Relaxed structures from a DFT study of B at the (10-11)[1-210] symmetric tilt grain boundary in hcp Ru

They can include metastable forms and reference structures, such as a clean host or a free molecule. Learned potentials proposed many of the starting structures, and made any amorphous part.

A periodic cell (1 B and 140 Ru atoms), relaxed in r2SCAN with the first 20 atoms held:
141
Lattice="6.7603 -4.8633 0 6.7603 4.8633 0 0 0 28.8611" pbc="T T T"
Ru 6.084 -2.667 0
Ru 8.788 -2.667 0
Ru 2.028 -0.428 0
Ru 4.732 -0.428 0
Ru 7.436 -0.428 0
Ru 10.14 -0.428 0
Ru 12.844 -0.428 0
Ru 4.732 2.196 0
Ru 7.436 2.196 0
Ru 10.14 2.196 0
Ru 7.436 -4.095 1.885
Ru 3.38 0.768 1.885
Ru 6.084 0.768 1.885
Ru 8.788 0.768 1.885
Ru 11.492 0.768 1.885
Ru 7.436 -4.095 26.977
Ru 3.38 0.768 26.977
Ru 6.084 0.768 26.977
Ru 8.788 0.768 26.977
Ru 11.492 0.768 26.977
Ru 4.73 -1.516 2.273
Ru 7.434 -1.516 2.273
Ru 10.138 -1.516 2.273
Ru 6.082 3.347 2.273
Ru 8.787 3.346 2.272
Ru 6.083 -3.003 3.967
Ru 8.787 -3.003 3.967
Ru 4.731 1.861 3.967
Ru 7.435 1.86 3.967
Ru 10.139 1.86 3.967
Ru 0.674 -0.386 4.289
Ru 3.378 -0.386 4.289
Ru 6.082 -0.385 4.289
Ru 8.787 -0.385 4.289
Ru 11.492 -0.386 4.289
Ru 4.73 -1.87 6.003
Ru 7.435 -1.871 6.003
Ru 10.139 -1.87 6.004
Ru 6.083 2.992 6.005
Ru 8.786 2.992 6.005
Ru 6.082 -4.112 6.349
Ru 2.025 0.751 6.349
Ru 4.73 0.751 6.35
Ru 7.434 0.751 6.351
Ru 10.138 0.751 6.35
Ru 3.378 -0.74 8.049
Ru 11.491 -0.74 8.049
Ru 6.083 -0.741 8.052
Ru 8.785 -0.741 8.052
Ru 7.434 4.124 8.05
Ru 4.731 -2.983 8.394
Ru 7.433 -2.979 8.394
Ru 3.375 1.88 8.394
Ru 6.081 1.879 8.398
Ru 8.785 1.879 8.398
Ru 2.025 0.396 10.109
Ru 4.723 0.39 10.104
Ru 7.433 0.39 10.116
Ru 10.143 0.39 10.105
Ru 12.841 0.396 10.109
Ru 3.374 -1.854 10.43
Ru 6.078 -1.852 10.435
Ru 8.787 -1.852 10.435
Ru 4.731 3.01 10.43
Ru 7.433 3.014 10.434
Ru 4.725 -3.328 12.133
Ru 7.434 -3.332 12.128
Ru 3.381 1.535 12.133
Ru 6.073 1.518 12.132
Ru 8.794 1.519 12.133
Ru 4.732 -0.753 12.525
Ru 7.432 -0.76 12.534
Ru 10.132 -0.753 12.525
Ru 2.043 -0.746 12.499
Ru 6.06 4.117 12.499
Ru 7.432 2.683 14.161
Ru 3.392 -2.204 14.374
Ru 6.078 -2.202 14.414
Ru 8.786 -2.202 14.415
Ru 0.671 0.427 14.408
Ru 3.382 0.417 14.419
Ru 6.079 0.414 14.419
Ru 8.784 0.415 14.419
Ru 11.482 0.418 14.419
Ru 4.711 2.66 14.374
B 7.433 2.702 16.213
Ru 4.712 -0.813 16.294
Ru 7.431 -0.805 16.308
Ru 10.151 -0.813 16.294
Ru 2.097 -0.717 16.328
Ru 6.006 4.145 16.327
Ru 7.434 -3.354 16.703
Ru 4.715 -3.341 16.72
Ru 3.392 1.523 16.72
Ru 5.994 1.403 16.769
Ru 8.873 1.403 16.77
Ru 3.389 -1.872 18.436
Ru 6.079 -1.879 18.416
Ru 8.787 -1.879 18.416
Ru 4.717 2.992 18.436
Ru 7.433 2.989 18.443
Ru 2.031 0.375 18.746
Ru 12.835 0.375 18.745
Ru 4.716 0.371 18.763
Ru 7.434 0.35 18.754
Ru 10.15 0.37 18.763
Ru 4.733 -3 20.469
Ru 7.433 -3.002 20.459
Ru 3.374 1.863 20.469
Ru 6.086 1.863 20.459
Ru 8.781 1.864 20.459
Ru 3.376 -0.758 20.817
Ru 6.082 -0.76 20.811
Ru 8.787 -0.76 20.811
Ru 11.492 -0.758 20.817
Ru 7.434 4.109 20.812
Ru 6.084 -4.125 22.511
Ru 2.025 0.739 22.511
Ru 4.729 0.738 22.514
Ru 7.435 0.737 22.512
Ru 10.14 0.738 22.514
Ru 4.731 -1.882 22.858
Ru 7.435 -1.88 22.857
Ru 10.14 -1.882 22.858
Ru 6.084 2.979 22.855
Ru 8.786 2.979 22.855
Ru 0.675 -0.396 24.573
Ru 3.379 -0.393 24.573
Ru 6.084 -0.394 24.572
Ru 8.787 -0.394 24.572
Ru 11.492 -0.393 24.573
Ru 6.083 -3.011 24.895
Ru 8.787 -3.01 24.895
Ru 4.731 1.852 24.895
Ru 7.435 1.852 24.893
Ru 10.14 1.852 24.895
Ru 4.73 -1.52 26.59
Ru 7.435 -1.521 26.59
Ru 10.139 -1.52 26.59
Ru 6.083 3.343 26.589
Ru 8.786 3.343 26.589

A periodic cell (1 B and 139 Ru atoms), relaxed in r2SCAN with the first 20 atoms held:
140
Lattice="6.7603 -4.8633 0 6.7603 4.8633 0 0 0 28.8611" pbc="T T T"
Ru 6.084 -2.667 0
Ru 8.788 -2.667 0
Ru 2.028 -0.428 0
Ru 4.732 -0.428 0
Ru 7.436 -0.428 0
Ru 10.14 -0.428 0
Ru 12.844 -0.428 0
Ru 4.732 2.196 0
Ru 7.436 2.196 0
Ru 10.14 2.196 0
Ru 7.436 -4.095 1.885
Ru 3.38 0.768 1.885
Ru 6.084 0.768 1.885
Ru 8.788 0.768 1.885
Ru 11.492 0.768 1.885
Ru 7.436 -4.095 26.977
Ru 3.38 0.768 26.977
Ru 6.084 0.768 26.977
Ru 8.788 0.768 26.977
Ru 11.492 0.768 26.977
Ru 4.73 -1.518 2.283
Ru 7.434 -1.517 2.285
Ru 10.139 -1.518 2.283
Ru 6.082 3.345 2.283
Ru 8.787 3.345 2.282
Ru 6.083 -3.009 3.983
Ru 8.788 -3.009 3.983
Ru 4.732 1.854 3.985
Ru 7.435 1.855 3.986
Ru 10.14 1.855 3.985
Ru 0.675 -0.39 4.306
Ru 3.378 -0.391 4.306
Ru 6.083 -0.392 4.306
Ru 8.787 -0.392 4.306
Ru 11.491 -0.391 4.305
Ru 4.73 -1.879 6.033
Ru 7.435 -1.88 6.032
Ru 10.14 -1.879 6.033
Ru 6.083 2.984 6.028
Ru 8.787 2.984 6.028
Ru 6.08 -4.121 6.376
Ru 2.027 0.742 6.374
Ru 4.73 0.742 6.38
Ru 7.434 0.74 6.38
Ru 10.138 0.742 6.38
Ru 3.376 -0.75 8.093
Ru 6.082 -0.754 8.086
Ru 8.787 -0.754 8.086
Ru 11.493 -0.749 8.092
Ru 7.435 4.115 8.081
Ru 4.73 -2.993 8.433
Ru 7.433 -2.999 8.438
Ru 3.377 1.871 8.434
Ru 6.083 1.868 8.43
Ru 8.783 1.868 8.429
Ru 4.734 0.377 10.149
Ru 7.433 0.379 10.15
Ru 2.016 0.381 10.159
Ru 10.133 0.377 10.151
Ru 12.85 0.381 10.161
Ru 3.359 -1.853 10.496
Ru 6.093 -1.876 10.487
Ru 8.773 -1.876 10.487
Ru 4.739 3.005 10.486
Ru 7.433 2.994 10.477
Ru 4.727 -3.358 12.155
Ru 3.38 1.504 12.157
Ru 6.082 1.512 12.17
Ru 8.785 1.511 12.171
Ru 7.436 -3.386 12.312
Ru 4.73 -0.766 12.539
Ru 10.139 -0.767 12.544
Ru 2.034 -0.769 12.573
Ru 7.431 -0.794 12.575
Ru 6.083 4.097 12.581
B 7.102 -4.508 14.431
Ru 3.37 -2.2 14.431
Ru 6.146 -2.249 14.43
Ru 8.739 -2.213 14.43
Ru 3.371 0.421 14.431
Ru 6.056 0.406 14.431
Ru 8.796 0.407 14.431
Ru 11.497 0.419 14.431
Ru 4.736 2.667 14.431
Ru 7.436 2.663 14.43
Ru 2.035 -0.769 16.289
Ru 4.73 -0.767 16.322
Ru 7.431 -0.794 16.286
Ru 10.138 -0.767 16.317
Ru 6.083 4.097 16.28
Ru 7.436 -3.386 16.548
Ru 4.727 -3.357 16.706
Ru 3.38 1.505 16.704
Ru 6.082 1.513 16.691
Ru 8.784 1.511 16.69
Ru 3.36 -1.853 18.366
Ru 6.094 -1.876 18.374
Ru 8.773 -1.876 18.374
Ru 4.739 3.006 18.375
Ru 7.434 2.994 18.385
Ru 2.016 0.381 18.703
Ru 4.734 0.377 18.711
Ru 7.433 0.379 18.711
Ru 10.133 0.377 18.71
Ru 12.85 0.38 18.7
Ru 4.731 -2.994 20.428
Ru 7.433 -3 20.424
Ru 3.378 1.87 20.427
Ru 6.083 1.867 20.432
Ru 8.783 1.867 20.432
Ru 3.376 -0.751 20.768
Ru 6.082 -0.755 20.775
Ru 8.787 -0.755 20.776
Ru 11.492 -0.75 20.769
Ru 7.434 4.114 20.781
Ru 6.081 -4.121 22.485
Ru 2.028 0.743 22.486
Ru 4.73 0.742 22.481
Ru 7.434 0.74 22.481
Ru 10.139 0.742 22.481
Ru 4.73 -1.878 22.829
Ru 7.435 -1.88 22.83
Ru 10.14 -1.879 22.829
Ru 6.083 2.985 22.834
Ru 8.787 2.984 22.834
Ru 0.675 -0.39 24.556
Ru 3.379 -0.391 24.556
Ru 6.083 -0.392 24.556
Ru 8.787 -0.392 24.556
Ru 11.491 -0.391 24.557
Ru 6.082 -3.009 24.878
Ru 8.788 -3.009 24.878
Ru 4.732 1.854 24.877
Ru 7.435 1.855 24.875
Ru 10.139 1.854 24.876
Ru 4.731 -1.519 26.579
Ru 7.435 -1.518 26.577
Ru 10.139 -1.519 26.578
Ru 6.082 3.344 26.579
Ru 8.788 3.344 26.579

A periodic cell (1 B and 140 Ru atoms), relaxed in r2SCAN with the first 20 atoms held:
141
Lattice="6.7603 -4.8633 0 6.7603 4.8633 0 0 0 28.8611" pbc="T T T"
Ru 6.084 -2.667 0
Ru 8.788 -2.667 0
Ru 2.028 -0.428 0
Ru 4.732 -0.428 0
Ru 7.436 -0.428 0
Ru 10.14 -0.428 0
Ru 12.844 -0.428 0
Ru 4.732 2.196 0
Ru 7.436 2.196 0
Ru 10.14 2.196 0
Ru 7.436 -4.095 1.885
Ru 3.38 0.768 1.885
Ru 6.084 0.768 1.885
Ru 8.788 0.768 1.885
Ru 11.492 0.768 1.885
Ru 7.436 -4.095 26.977
Ru 3.38 0.768 26.977
Ru 6.084 0.768 26.977
Ru 8.788 0.768 26.977
Ru 11.492 0.768 26.977
Ru 4.731 -1.519 2.272
Ru 7.435 -1.518 2.272
Ru 10.138 -1.519 2.272
Ru 6.082 3.345 2.272
Ru 8.786 3.345 2.272
Ru 6.084 -3.009 3.966
Ru 8.788 -3.01 3.966
Ru 4.731 1.854 3.966
Ru 7.435 1.854 3.966
Ru 10.139 1.854 3.966
Ru 0.675 -0.393 4.288
Ru 3.379 -0.393 4.288
Ru 6.083 -0.393 4.288
Ru 8.787 -0.393 4.288
Ru 11.491 -0.392 4.288
Ru 4.731 -1.882 6.003
Ru 7.435 -1.882 6.003
Ru 10.139 -1.882 6.003
Ru 6.083 2.981 6.003
Ru 8.787 2.982 6.003
Ru 6.082 -4.125 6.348
Ru 2.026 0.739 6.348
Ru 4.73 0.739 6.348
Ru 7.434 0.739 6.348
Ru 10.138 0.739 6.348
Ru 3.379 -0.755 8.048
Ru 6.083 -0.756 8.047
Ru 8.786 -0.756 8.048
Ru 11.491 -0.756 8.048
Ru 7.434 4.107 8.047
Ru 4.73 -2.999 8.394
Ru 7.435 -2.999 8.394
Ru 3.377 1.865 8.392
Ru 6.08 1.865 8.394
Ru 8.785 1.864 8.394
Ru 2.026 0.375 10.107
Ru 4.728 0.375 10.107
Ru 7.433 0.374 10.108
Ru 10.138 0.373 10.109
Ru 12.843 0.374 10.108
Ru 3.377 -1.873 10.432
Ru 6.082 -1.872 10.43
Ru 8.786 -1.869 10.43
Ru 4.728 2.995 10.43
Ru 7.433 2.991 10.43
Ru 4.731 -3.36 12.128
Ru 7.437 -3.359 12.126
Ru 3.378 1.5 12.125
Ru 6.079 1.504 12.125
Ru 8.784 1.503 12.128
Ru 2.027 -0.781 12.507
Ru 4.726 -0.781 12.507
Ru 7.434 -0.78 12.51
Ru 10.137 -0.781 12.518
Ru 6.079 4.083 12.51
Ru 3.376 -2.23 14.373
Ru 6.1 -2.234 14.356
Ru 8.794 -2.225 14.397
Ru 0.664 0.402 14.404
Ru 3.377 0.392 14.388
Ru 6.089 0.403 14.404
Ru 8.779 0.407 14.406
Ru 11.494 0.407 14.405
Ru 4.719 2.638 14.396
Ru 7.414 2.629 14.357
Ru 1.938 -0.84 16.224
Ru 4.813 -0.84 16.224
Ru 7.429 -0.778 16.305
Ru 10.136 -0.712 16.308
Ru 6.083 4.085 16.305
Ru 3.377 1.65 16.587
Ru 4.742 -3.38 16.701
Ru 7.41 -3.351 16.687
Ru 6.104 1.512 16.688
Ru 8.773 1.483 16.701
B 3.375 -0.173 17.48
Ru 6.097 -1.876 18.413
Ru 8.775 -1.854 18.405
Ru 4.739 3.009 18.406
Ru 7.417 2.987 18.413
Ru 3.377 -1.952 18.478
Ru 10.136 0.349 18.729
Ru 7.427 0.375 18.727
Ru 12.847 0.375 18.727
Ru 1.938 0.41 18.801
Ru 4.814 0.41 18.8
Ru 4.726 -2.993 20.458
Ru 7.415 -2.967 20.484
Ru 3.377 1.88 20.473
Ru 6.099 1.896 20.483
Ru 8.789 1.87 20.459
Ru 8.785 -0.75 20.804
Ru 11.491 -0.75 20.805
Ru 3.377 -0.747 20.832
Ru 6.08 -0.74 20.799
Ru 7.435 4.123 20.799
Ru 6.084 -4.12 22.517
Ru 2.026 0.748 22.514
Ru 4.73 0.748 22.514
Ru 7.432 0.744 22.517
Ru 10.138 0.746 22.51
Ru 4.734 -1.874 22.856
Ru 7.437 -1.876 22.867
Ru 10.139 -1.872 22.856
Ru 6.081 2.987 22.867
Ru 8.784 2.989 22.856
Ru 0.675 -0.389 24.573
Ru 3.379 -0.39 24.573
Ru 6.083 -0.389 24.573
Ru 8.79 -0.387 24.574
Ru 11.489 -0.387 24.574
Ru 6.083 -3.006 24.896
Ru 8.788 -3.005 24.895
Ru 4.73 1.858 24.895
Ru 7.436 1.858 24.896
Ru 10.139 1.859 24.892
Ru 4.73 -1.519 26.589
Ru 7.435 -1.518 26.591
Ru 10.139 -1.519 26.592
Ru 6.082 3.345 26.591
Ru 8.787 3.344 26.589

A periodic cell (1 B and 140 Ru atoms), relaxed in r2SCAN with the first 20 atoms held:
141
Lattice="6.7603 -4.8633 0 6.7603 4.8633 0 0 0 28.8611" pbc="T T T"
Ru 6.084 -2.667 0
Ru 8.788 -2.667 0
Ru 2.028 -0.428 0
Ru 4.732 -0.428 0
Ru 7.436 -0.428 0
Ru 10.14 -0.428 0
Ru 12.844 -0.428 0
Ru 4.732 2.196 0
Ru 7.436 2.196 0
Ru 10.14 2.196 0
Ru 7.436 -4.095 1.885
Ru 3.38 0.768 1.885
Ru 6.084 0.768 1.885
Ru 8.788 0.768 1.885
Ru 11.492 0.768 1.885
Ru 7.436 -4.095 26.977
Ru 3.38 0.768 26.977
Ru 6.084 0.768 26.977
Ru 8.788 0.768 26.977
Ru 11.492 0.768 26.977
Ru 4.731 -1.518 2.272
Ru 7.434 -1.518 2.273
Ru 10.138 -1.518 2.271
Ru 6.082 3.344 2.272
Ru 8.787 3.345 2.272
Ru 6.083 -3.003 3.97
Ru 8.787 -3.007 3.969
Ru 4.729 1.856 3.968
Ru 7.438 1.855 3.967
Ru 10.14 1.856 3.969
Ru 0.676 -0.387 4.286
Ru 3.376 -0.391 4.285
Ru 6.083 -0.389 4.288
Ru 8.79 -0.391 4.286
Ru 11.489 -0.388 4.286
Ru 4.727 -1.877 6.011
Ru 7.439 -1.877 6.011
Ru 10.139 -1.874 5.999
Ru 6.083 3.009 5.977
Ru 8.786 2.99 5.999
Ru 6.082 -4.116 6.356
Ru 2.029 0.745 6.351
Ru 4.734 0.744 6.354
Ru 7.429 0.744 6.354
Ru 10.135 0.745 6.352
Ru 6.082 -0.771 8.05
Ru 3.379 -0.742 8.065
Ru 8.785 -0.741 8.065
Ru 11.483 -0.739 8.053
Ru 7.441 4.124 8.054
Ru 6.081 1.875 8.296
Ru 4.728 -2.996 8.414
Ru 7.434 -2.996 8.414
Ru 3.36 1.877 8.39
Ru 8.803 1.877 8.39
Ru 4.636 0.294 10.117
Ru 7.526 0.294 10.118
Ru 2.042 0.412 10.129
Ru 10.12 0.412 10.129
Ru 12.841 0.402 10.142
B 6.081 1.673 10.32
Ru 3.358 -1.897 10.476
Ru 6.081 -1.882 10.463
Ru 8.804 -1.896 10.476
Ru 4.642 3.072 10.483
Ru 7.519 3.073 10.483
Ru 4.725 -3.354 12.173
Ru 7.438 -3.354 12.173
Ru 3.358 1.502 12.196
Ru 8.805 1.502 12.196
Ru 6.081 1.557 12.339
Ru 2.02 -0.791 12.574
Ru 4.727 -0.787 12.577
Ru 7.432 -0.786 12.578
Ru 10.14 -0.791 12.574
Ru 6.079 4.13 12.579
Ru 3.372 -2.216 14.458
Ru 6.08 -2.228 14.459
Ru 8.788 -2.216 14.457
Ru 0.678 0.408 14.458
Ru 3.374 0.405 14.464
Ru 6.08 0.365 14.489
Ru 8.785 0.405 14.464
Ru 11.482 0.409 14.458
Ru 4.739 2.641 14.468
Ru 7.423 2.641 14.467
Ru 6.079 4.079 16.344
Ru 2.028 -0.777 16.352
Ru 4.722 -0.789 16.352
Ru 7.436 -0.789 16.352
Ru 10.13 -0.777 16.352
Ru 4.728 -3.364 16.734
Ru 7.435 -3.364 16.735
Ru 3.38 1.506 16.732
Ru 6.081 1.502 16.739
Ru 8.782 1.506 16.732
Ru 3.374 -1.874 18.432
Ru 6.08 -1.874 18.431
Ru 8.787 -1.874 18.433
Ru 4.729 2.992 18.43
Ru 7.432 2.992 18.43
Ru 2.025 0.373 18.753
Ru 4.728 0.373 18.753
Ru 7.433 0.373 18.753
Ru 10.137 0.373 18.753
Ru 12.841 0.375 18.752
Ru 4.729 -3.001 20.467
Ru 7.433 -3.001 20.467
Ru 3.376 1.863 20.467
Ru 6.081 1.862 20.468
Ru 8.785 1.863 20.467
Ru 3.378 -0.758 20.814
Ru 6.082 -0.757 20.814
Ru 8.786 -0.757 20.814
Ru 11.49 -0.758 20.813
Ru 7.434 4.105 20.813
Ru 6.082 -4.124 22.513
Ru 2.026 0.739 22.513
Ru 4.73 0.739 22.513
Ru 7.434 0.739 22.513
Ru 10.138 0.739 22.513
Ru 4.731 -1.881 22.858
Ru 7.435 -1.881 22.858
Ru 10.14 -1.881 22.858
Ru 6.083 2.982 22.858
Ru 8.786 2.982 22.858
Ru 0.675 -0.393 24.573
Ru 3.379 -0.393 24.574
Ru 6.083 -0.393 24.574
Ru 8.787 -0.393 24.574
Ru 11.491 -0.393 24.573
Ru 6.083 -3.01 24.896
Ru 8.787 -3.01 24.895
Ru 4.731 1.853 24.895
Ru 7.435 1.853 24.895
Ru 10.139 1.853 24.895
Ru 4.73 -1.52 26.59
Ru 7.434 -1.52 26.59
Ru 10.138 -1.52 26.59
Ru 6.082 3.343 26.59
Ru 8.787 3.343 26.59

A periodic cell (1 B and 140 Ru atoms), relaxed in r2SCAN with the first 20 atoms held:
141
Lattice="6.7603 -4.8633 0 6.7603 4.8633 0 0 0 28.8611" pbc="T T T"
Ru 6.084 -2.667 0
Ru 8.788 -2.667 0
Ru 2.028 -0.428 0
Ru 4.732 -0.428 0
Ru 7.436 -0.428 0
Ru 10.14 -0.428 0
Ru 12.844 -0.428 0
Ru 4.732 2.196 0
Ru 7.436 2.196 0
Ru 10.14 2.196 0
Ru 7.436 -4.095 1.885
Ru 3.38 0.768 1.885
Ru 6.084 0.768 1.885
Ru 8.788 0.768 1.885
Ru 11.492 0.768 1.885
Ru 7.436 -4.095 26.977
Ru 3.38 0.768 26.977
Ru 6.084 0.768 26.977
Ru 8.788 0.768 26.977
Ru 11.492 0.768 26.977
Ru 4.73 -1.518 2.272
Ru 7.434 -1.519 2.272
Ru 10.139 -1.518 2.273
Ru 6.082 3.345 2.272
Ru 8.786 3.345 2.272
Ru 6.083 -3.008 3.968
Ru 8.788 -3.008 3.968
Ru 4.732 1.855 3.967
Ru 7.435 1.856 3.967
Ru 10.139 1.855 3.967
Ru 0.674 -0.39 4.288
Ru 3.379 -0.391 4.288
Ru 6.083 -0.392 4.29
Ru 8.786 -0.392 4.29
Ru 11.49 -0.391 4.288
Ru 4.73 -1.879 6.003
Ru 7.435 -1.881 6.006
Ru 10.139 -1.879 6.003
Ru 6.083 2.985 6.004
Ru 8.786 2.985 6.003
Ru 4.729 0.742 6.349
Ru 7.434 0.741 6.35
Ru 10.138 0.742 6.349
Ru 6.082 -4.122 6.35
Ru 2.025 0.742 6.351
Ru 6.08 -0.753 8.05
Ru 8.789 -0.753 8.05
Ru 3.377 -0.752 8.051
Ru 11.491 -0.751 8.051
Ru 7.434 4.114 8.053
Ru 4.725 -2.997 8.393
Ru 7.433 -2.995 8.399
Ru 3.38 1.867 8.393
Ru 6.079 1.87 8.393
Ru 8.787 1.87 8.393
Ru 2.032 0.377 10.122
Ru 4.728 0.381 10.106
Ru 7.433 0.399 10.088
Ru 10.138 0.381 10.106
Ru 12.834 0.377 10.122
Ru 3.386 -1.868 10.435
Ru 6.085 -1.869 10.434
Ru 8.78 -1.869 10.434
Ru 4.719 2.996 10.435
Ru 7.432 3.001 10.435
Ru 7.434 -3.381 12.128
Ru 6.074 1.518 12.121
Ru 8.793 1.518 12.121
Ru 4.734 -3.353 12.155
Ru 3.372 1.51 12.155
Ru 7.432 -0.749 12.41
Ru 2.023 -0.779 12.537
Ru 4.707 -0.778 12.51
Ru 10.156 -0.778 12.51
Ru 6.08 4.085 12.537
Ru 5.947 -2.31 14.429
Ru 8.916 -2.31 14.43
Ru 3.381 -2.195 14.433
B 7.431 -0.996 14.432
Ru 0.672 0.394 14.431
Ru 3.408 0.353 14.43
Ru 11.456 0.353 14.431
Ru 6.021 0.463 14.43
Ru 8.842 0.463 14.43
Ru 4.723 2.669 14.432
Ru 7.432 2.663 14.432
Ru 2.023 -0.779 16.324
Ru 6.08 4.085 16.324
Ru 4.707 -0.778 16.351
Ru 10.155 -0.778 16.351
Ru 7.432 -0.748 16.452
Ru 4.734 -3.352 16.707
Ru 7.433 -3.38 16.733
Ru 3.372 1.511 16.706
Ru 6.074 1.519 16.739
Ru 8.793 1.52 16.739
Ru 3.386 -1.867 18.427
Ru 6.085 -1.868 18.427
Ru 8.781 -1.869 18.427
Ru 4.719 2.996 18.426
Ru 7.433 3.001 18.427
Ru 2.031 0.377 18.739
Ru 12.834 0.377 18.739
Ru 4.728 0.381 18.755
Ru 7.433 0.399 18.774
Ru 10.138 0.381 18.755
Ru 4.725 -2.998 20.469
Ru 7.433 -2.995 20.463
Ru 3.38 1.866 20.469
Ru 6.079 1.869 20.468
Ru 8.787 1.869 20.468
Ru 3.377 -0.752 20.811
Ru 6.079 -0.754 20.812
Ru 8.788 -0.754 20.812
Ru 11.491 -0.752 20.811
Ru 7.434 4.113 20.809
Ru 6.082 -4.121 22.511
Ru 2.026 0.742 22.511
Ru 4.729 0.743 22.512
Ru 7.434 0.741 22.511
Ru 10.139 0.743 22.512
Ru 4.731 -1.878 22.858
Ru 7.435 -1.88 22.856
Ru 10.139 -1.878 22.858
Ru 6.083 2.986 22.858
Ru 8.786 2.986 22.858
Ru 0.675 -0.39 24.574
Ru 3.38 -0.391 24.574
Ru 6.084 -0.392 24.572
Ru 8.786 -0.392 24.572
Ru 11.491 -0.391 24.574
Ru 6.083 -3.009 24.894
Ru 8.788 -3.009 24.894
Ru 4.732 1.855 24.895
Ru 7.435 1.855 24.894
Ru 10.139 1.855 24.895
Ru 4.73 -1.519 26.59
Ru 7.435 -1.52 26.59
Ru 10.139 -1.519 26.59
Ru 6.082 3.344 26.59
Ru 8.786 3.344 26.59

A periodic cell (1 B and 139 Ru atoms), relaxed in r2SCAN with the first 20 atoms held:
140
Lattice="6.7603 -4.8633 0 6.7603 4.8633 0 0 0 28.8611" pbc="T T T"
Ru 6.084 -2.667 0
Ru 8.788 -2.667 0
Ru 2.028 -0.428 0
Ru 4.732 -0.428 0
Ru 7.436 -0.428 0
Ru 10.14 -0.428 0
Ru 12.844 -0.428 0
Ru 4.732 2.196 0
Ru 7.436 2.196 0
Ru 10.14 2.196 0
Ru 7.436 -4.095 1.885
Ru 3.38 0.768 1.885
Ru 6.084 0.768 1.885
Ru 8.788 0.768 1.885
Ru 11.492 0.768 1.885
Ru 7.436 -4.095 26.977
Ru 3.38 0.768 26.977
Ru 6.084 0.768 26.977
Ru 8.788 0.768 26.977
Ru 11.492 0.768 26.977
Ru 4.728 -1.52 2.279
Ru 7.433 -1.522 2.28
Ru 10.138 -1.52 2.28
Ru 6.082 3.343 2.28
Ru 8.785 3.343 2.28
Ru 6.081 -3.015 3.977
Ru 8.786 -3.015 3.977
Ru 4.731 1.847 3.982
Ru 7.433 1.849 3.982
Ru 10.136 1.848 3.981
Ru 0.673 -0.4 4.3
Ru 3.376 -0.398 4.301
Ru 6.081 -0.4 4.302
Ru 8.784 -0.4 4.304
Ru 11.488 -0.399 4.301
Ru 4.728 -1.892 6.021
Ru 7.431 -1.896 6.029
Ru 10.137 -1.892 6.024
Ru 6.077 2.973 6.02
Ru 8.787 2.975 6.021
Ru 6.077 -4.128 6.365
Ru 2.023 0.736 6.365
Ru 4.724 0.727 6.373
Ru 7.431 0.72 6.376
Ru 10.138 0.727 6.371
Ru 3.357 -0.756 8.098
Ru 6.081 -0.771 8.079
Ru 8.783 -0.773 8.082
Ru 11.503 -0.757 8.097
Ru 7.431 4.086 8.068
Ru 4.718 -3.005 8.419
Ru 7.427 -3.014 8.423
Ru 6.081 1.848 8.42
Ru 8.776 1.843 8.42
Ru 3.378 1.857 8.422
Ru 2.009 0.345 10.122
Ru 4.732 0.363 10.14
Ru 10.123 0.358 10.133
Ru 12.842 0.357 10.132
Ru 7.43 0.343 10.155
Ru 3.379 -1.895 10.459
Ru 6.093 -1.893 10.463
Ru 8.736 -1.919 10.506
Ru 4.724 2.971 10.463
Ru 7.426 2.981 10.456
Ru 4.748 -3.37 12.141
Ru 8.809 1.505 12.146
Ru 3.38 1.487 12.151
Ru 6.086 1.499 12.156
Ru 2.016 -0.793 12.534
Ru 4.739 -0.797 12.539
Ru 10.139 -0.776 12.538
Ru 6.075 4.039 12.537
B 8.049 -2.938 12.567
Ru 7.44 -0.837 12.553
Ru 7.428 -4.351 14.27
Ru 3.383 -2.192 14.437
Ru 3.383 0.416 14.42
Ru 6.09 0.43 14.425
Ru 8.787 0.439 14.426
Ru 11.498 0.426 14.406
Ru 4.744 2.67 14.445
Ru 7.427 2.699 14.388
Ru 6.059 -2.167 14.472
Ru 8.819 -2.169 14.489
Ru 4.733 -0.766 16.3
Ru 2.017 -0.733 16.285
Ru 7.438 -0.745 16.317
Ru 10.152 -0.742 16.316
Ru 6.096 4.128 16.297
Ru 4.738 -3.343 16.693
Ru 7.44 -3.335 16.667
Ru 3.384 1.524 16.695
Ru 6.088 1.542 16.698
Ru 8.792 1.539 16.7
Ru 3.38 -1.841 18.386
Ru 6.09 -1.85 18.394
Ru 8.79 -1.847 18.394
Ru 4.738 3.021 18.388
Ru 7.438 3.018 18.393
Ru 2.027 0.399 18.712
Ru 4.739 0.4 18.715
Ru 7.438 0.399 18.722
Ru 10.14 0.402 18.717
Ru 12.851 0.398 18.718
Ru 4.734 -2.981 20.436
Ru 7.439 -2.979 20.437
Ru 3.382 1.882 20.437
Ru 6.086 1.884 20.441
Ru 8.789 1.885 20.439
Ru 3.382 -0.737 20.781
Ru 6.085 -0.736 20.785
Ru 8.792 -0.737 20.786
Ru 11.495 -0.737 20.782
Ru 7.439 4.126 20.784
Ru 6.085 -4.108 22.491
Ru 2.03 0.754 22.491
Ru 4.734 0.753 22.489
Ru 7.438 0.753 22.49
Ru 10.142 0.754 22.491
Ru 4.734 -1.867 22.837
Ru 7.438 -1.868 22.838
Ru 10.142 -1.867 22.837
Ru 6.086 2.997 22.838
Ru 8.79 2.997 22.838
Ru 0.677 -0.383 24.561
Ru 3.381 -0.384 24.561
Ru 6.086 -0.383 24.561
Ru 8.789 -0.383 24.561
Ru 11.493 -0.384 24.561
Ru 6.085 -3.002 24.881
Ru 8.79 -3.002 24.881
Ru 4.733 1.862 24.882
Ru 7.437 1.862 24.881
Ru 10.141 1.862 24.882
Ru 4.732 -1.516 26.581
Ru 7.436 -1.517 26.581
Ru 10.14 -1.517 26.582
Ru 6.084 3.348 26.581
Ru 8.788 3.348 26.582
